Relaxed surfaces of Co4Ge3SnMg3Ga (P4/nmm)

Miller indices refer to the conventional cell with roughly a = 4.0 Å, c = 23.9 Å. A slab's termination, or an adsorbate's site, needn't be the most stable one. Unless it was free, the lattice is the bulk crystal's, which may come from another functional.

A (001) slab (16 Co, 4 Ga, 12 Ge, 12 Mg and 4 Sn atoms), relaxed in r2SCAN:
48
Lattice="5.5889 0 0 0 5.7199 0 0 0 35.8164" pbc="T T F"
Mg 0 1.43 7.301
Mg 2.794 4.29 7.301
Ge 2.794 1.43 7.694
Ge 0 4.29 7.694
Co 1.397 0 9.005
Co 4.192 0 9.005
Co 1.397 2.86 9.005
Co 4.192 2.86 9.005
Ge 0 1.43 10.323
Ge 2.794 4.29 10.323
Mg 2.794 1.43 10.865
Mg 0 4.29 10.865
Mg 0 1.43 13.154
Mg 2.794 4.29 13.154
Ge 2.794 1.43 13.589
Ge 0 4.29 13.589
Co 1.397 0 14.987
Co 4.192 0 14.987
Co 1.397 2.86 14.987
Co 4.192 2.86 14.987
Ga 2.794 1.43 16.45
Ga 0 4.29 16.45
Sn 0 1.43 16.645
Sn 2.794 4.29 16.645
Sn 2.794 1.43 19.171
Sn 0 4.29 19.171
Ga 0 1.43 19.366
Ga 2.794 4.29 19.366
Co 1.397 0 20.83
Co 4.192 0 20.83
Co 1.397 2.86 20.83
Co 4.192 2.86 20.83
Ge 0 1.43 22.228
Ge 2.794 4.29 22.228
Mg 2.794 1.43 22.663
Mg 0 4.29 22.663
Mg 0 1.43 24.951
Mg 2.794 4.29 24.951
Ge 2.794 1.43 25.493
Ge 0 4.29 25.493
Co 1.397 0 26.811
Co 4.192 0 26.811
Co 1.397 2.86 26.811
Co 4.192 2.86 26.811
Ge 0 1.43 28.122
Ge 2.794 4.29 28.122
Mg 2.794 1.43 28.515
Mg 0 4.29 28.515

A (001) slab with C added as an adsorbate (1 C, 32 Co, 8 Ga, 24 Ge, 24 Mg and 8 Sn atoms), relaxed in r2SCAN with the first 48 atoms held:
97
Lattice="5.5889 5.7199 0 -5.5889 5.7199 0 0 0 35.8164" pbc="T T F"
Mg 0 1.43 6.051
Mg -2.794 4.29 6.051
Mg 2.794 4.29 6.051
Mg 0 7.15 6.051
Ge 0 4.29 6.444
Ge -2.794 7.15 6.444
Ge 2.794 7.15 6.444
Ge 0 10.01 6.444
Co -1.397 2.86 7.755
Co 1.397 2.86 7.755
Co -4.192 5.72 7.755
Co -1.397 5.72 7.755
Co 1.397 5.72 7.755
Co 4.192 5.72 7.755
Co -1.397 8.58 7.755
Co 1.397 8.58 7.755
Ge 0 1.43 9.073
Ge -2.794 4.29 9.073
Ge 2.794 4.29 9.073
Ge 0 7.15 9.073
Mg 0 4.29 9.615
Mg -2.794 7.15 9.615
Mg 2.794 7.15 9.615
Mg 0 10.01 9.615
Mg 0 1.43 11.904
Mg -2.794 4.29 11.904
Mg 2.794 4.29 11.904
Mg 0 7.15 11.904
Ge 0 4.29 12.339
Ge -2.794 7.15 12.339
Ge 2.794 7.15 12.339
Ge 0 10.01 12.339
Co -1.397 2.86 13.737
Co 1.397 2.86 13.737
Co -4.192 5.72 13.737
Co -1.397 5.72 13.737
Co 1.397 5.72 13.737
Co 4.192 5.72 13.737
Co -1.397 8.58 13.737
Co 1.397 8.58 13.737
Ga 0 4.29 15.2
Ga -2.794 7.15 15.2
Ga 2.794 7.15 15.2
Ga 0 10.01 15.2
Sn 0 1.43 15.395
Sn -2.794 4.29 15.395
Sn 2.794 4.29 15.395
Sn 0 7.15 15.395
Sn 0.003 4.301 17.928
Sn -2.789 7.157 17.929
Sn 2.796 7.157 17.929
Sn 0.003 10.015 17.928
Ga 0.003 1.437 18.116
Ga -2.791 4.298 18.121
Ga 2.798 4.297 18.121
Ga 0.003 7.157 18.127
Co -1.397 2.873 19.582
Co 1.404 2.873 19.583
Co -4.185 5.723 19.582
Co -1.394 5.727 19.593
Co 1.401 5.727 19.593
Co 4.192 5.723 19.582
Co -1.394 8.589 19.592
Co 1.401 8.589 19.592
Ge 0.004 1.439 20.949
Ge -2.791 4.298 20.996
Ge 2.798 4.298 20.996
Ge 0.004 7.158 20.991
Mg 0.004 4.303 21.431
Mg -2.787 7.158 21.424
Mg 2.794 7.158 21.424
Mg 0.004 10.013 21.431
Mg 0.005 1.442 23.583
Mg -2.791 4.298 23.746
Mg 2.799 4.297 23.746
Mg 0.004 7.158 23.738
Ge -2.739 7.157 24.243
Ge 2.747 7.157 24.243
Ge 0.004 4.344 24.251
Ge 0.004 9.972 24.254
Co -1.309 2.767 25.542
Co 1.317 2.767 25.543
Co -4.272 5.832 25.544
Co 4.28 5.832 25.544
Co -1.402 5.712 25.634
Co 1.41 5.712 25.634
Co -1.402 8.6 25.634
Co 1.411 8.6 25.634
C 0.004 1.441 25.897
Ge -2.79 4.297 26.847
Ge 2.799 4.297 26.848
Ge 0.004 7.155 26.929
Mg 0.004 4.24 27.404
Mg -2.833 7.158 27.416
Mg 2.843 7.158 27.415
Mg 0.004 10.069 27.407
Ge 0.004 1.435 28.001

A (001) slab with CH3 added as an adsorbate (1 C, 32 Co, 8 Ga, 24 Ge, 3 H, 24 Mg and 8 Sn atoms), relaxed in r2SCAN with the first 48 atoms held:
100
Lattice="5.5889 5.7199 0 -5.5889 5.7199 0 0 0 35.8164" pbc="T T F"
Mg 0 1.43 6.051
Mg -2.794 4.29 6.051
Mg 2.794 4.29 6.051
Mg 0 7.15 6.051
Ge 0 4.29 6.444
Ge -2.794 7.15 6.444
Ge 2.794 7.15 6.444
Ge 0 10.01 6.444
Co -1.397 2.86 7.755
Co 1.397 2.86 7.755
Co -4.192 5.72 7.755
Co -1.397 5.72 7.755
Co 1.397 5.72 7.755
Co 4.192 5.72 7.755
Co -1.397 8.58 7.755
Co 1.397 8.58 7.755
Ge 0 1.43 9.073
Ge -2.794 4.29 9.073
Ge 2.794 4.29 9.073
Ge 0 7.15 9.073
Mg 0 4.29 9.615
Mg -2.794 7.15 9.615
Mg 2.794 7.15 9.615
Mg 0 10.01 9.615
Mg 0 1.43 11.904
Mg -2.794 4.29 11.904
Mg 2.794 4.29 11.904
Mg 0 7.15 11.904
Ge 0 4.29 12.339
Ge -2.794 7.15 12.339
Ge 2.794 7.15 12.339
Ge 0 10.01 12.339
Co -1.397 2.86 13.737
Co 1.397 2.86 13.737
Co -4.192 5.72 13.737
Co -1.397 5.72 13.737
Co 1.397 5.72 13.737
Co 4.192 5.72 13.737
Co -1.397 8.58 13.737
Co 1.397 8.58 13.737
Ga 0 4.29 15.2
Ga -2.794 7.15 15.2
Ga 2.794 7.15 15.2
Ga 0 10.01 15.2
Sn 0 1.43 15.395
Sn -2.794 4.29 15.395
Sn 2.794 4.29 15.395
Sn 0 7.15 15.395
Sn -0.005 4.285 17.928
Sn -2.8 7.145 17.926
Sn 2.789 7.145 17.931
Sn -0.005 10.005 17.928
Ga -0.006 1.425 18.123
Ga -2.8 4.284 18.122
Ga 2.789 4.286 18.122
Ga -0.004 7.145 18.123
Co -1.402 2.856 19.59
Co 1.392 2.854 19.583
Co -4.197 5.715 19.584
Co -1.404 5.715 19.584
Co 1.391 5.714 19.59
Co 4.187 5.714 19.59
Co -1.403 8.575 19.584
Co 1.391 8.576 19.59
Ge -0.002 1.425 20.986
Ge -2.801 4.289 20.987
Ge 2.788 4.28 20.987
Ge -0.01 7.145 20.986
Mg -0.006 4.284 21.423
Mg -2.801 7.144 21.421
Mg 2.788 7.145 21.416
Mg -0.006 10.004 21.423
Mg -0.001 1.424 23.703
Mg -2.803 4.299 23.705
Mg 2.786 4.268 23.705
Mg -0.015 7.144 23.703
Ge -0.008 4.283 24.249
Ge 2.787 7.144 24.228
Ge -0.008 10.004 24.249
Ge -2.803 7.143 24.273
Co -1.41 2.857 25.545
Co 1.393 5.71 25.543
Co 4.179 5.71 25.544
Co 1.394 8.578 25.543
Co 1.395 2.837 25.584
Co -4.194 5.73 25.584
Co -1.41 5.729 25.581
Co -1.411 8.558 25.581
Ge -0.019 1.424 26.832
Ge -2.802 4.29 26.832
Ge 2.786 4.278 26.831
Ge 0.001 7.144 26.827
Mg 2.785 7.143 27.249
Mg -0.008 4.285 27.268
Mg -0.009 10.001 27.268
Mg -2.801 7.141 27.637
C -2.741 7.135 29.76
H -2.118 6.324 30.153
H -3.733 7.012 30.208
H -2.331 8.068 30.163

A (001) slab (32 Co, 8 Ga, 24 Ge, 24 Mg and 8 Sn atoms), relaxed in r2SCAN with the first 48 atoms held:
96
Lattice="5.5889 5.7199 0 -5.5889 5.7199 0 0 0 35.8164" pbc="T T F"
Mg 0 1.43 6.051
Mg -2.794 4.29 6.051
Mg 2.794 4.29 6.051
Mg 0 7.15 6.051
Ge 0 4.29 6.444
Ge -2.794 7.15 6.444
Ge 2.794 7.15 6.444
Ge 0 10.01 6.444
Co -1.397 2.86 7.755
Co 1.397 2.86 7.755
Co -4.192 5.72 7.755
Co -1.397 5.72 7.755
Co 1.397 5.72 7.755
Co 4.192 5.72 7.755
Co -1.397 8.58 7.755
Co 1.397 8.58 7.755
Ge 0 1.43 9.073
Ge -2.794 4.29 9.073
Ge 2.794 4.29 9.073
Ge 0 7.15 9.073
Mg 0 4.29 9.615
Mg -2.794 7.15 9.615
Mg 2.794 7.15 9.615
Mg 0 10.01 9.615
Mg 0 1.43 11.904
Mg -2.794 4.29 11.904
Mg 2.794 4.29 11.904
Mg 0 7.15 11.904
Ge 0 4.29 12.339
Ge -2.794 7.15 12.339
Ge 2.794 7.15 12.339
Ge 0 10.01 12.339
Co -1.397 2.86 13.737
Co 1.397 2.86 13.737
Co -4.192 5.72 13.737
Co -1.397 5.72 13.737
Co 1.397 5.72 13.737
Co 4.192 5.72 13.737
Co -1.397 8.58 13.737
Co 1.397 8.58 13.737
Ga 0 4.29 15.2
Ga -2.794 7.15 15.2
Ga 2.794 7.15 15.2
Ga 0 10.01 15.2
Sn 0 1.43 15.395
Sn -2.794 4.29 15.395
Sn 2.794 4.29 15.395
Sn 0 7.15 15.395
Sn -0.016 4.27 17.928
Sn -2.81 7.13 17.93
Sn 2.778 7.13 17.929
Sn -0.016 9.99 17.928
Ga -0.016 1.41 18.123
Ga -2.811 4.269 18.123
Ga 2.778 4.27 18.123
Ga -0.017 7.13 18.123
Co -1.415 2.839 19.588
Co 1.379 2.839 19.587
Co -4.209 5.698 19.587
Co -1.415 5.697 19.587
Co 1.379 5.699 19.588
Co 4.174 5.699 19.588
Co -1.414 8.56 19.587
Co 1.379 8.558 19.588
Ge -0.017 1.408 20.986
Ge -2.813 4.268 20.987
Ge 2.776 4.268 20.987
Ge -0.019 7.128 20.986
Mg -0.017 4.269 21.423
Mg -2.812 7.13 21.42
Mg 2.777 7.129 21.423
Mg -0.017 9.989 21.423
Mg -0.018 1.413 23.71
Mg -2.812 4.275 23.712
Mg 2.777 4.271 23.713
Mg -0.017 7.133 23.711
Ge -0.017 4.273 24.26
Ge -2.812 7.133 24.255
Ge 2.778 7.133 24.253
Ge -0.017 9.993 24.26
Co -1.415 2.842 25.574
Co 1.378 2.84 25.571
Co -4.21 5.707 25.571
Co -1.413 5.706 25.571
Co 1.382 5.705 25.573
Co 4.174 5.705 25.573
Co -1.412 8.561 25.571
Co 1.382 8.562 25.573
Ge -0.017 1.414 26.891
Ge -2.811 4.276 26.881
Ge 2.777 4.27 26.88
Ge -0.017 7.133 26.89
Mg -0.017 4.274 27.277
Mg -2.81 7.135 27.287
Mg 2.777 7.133 27.282
Mg -0.017 9.993 27.277
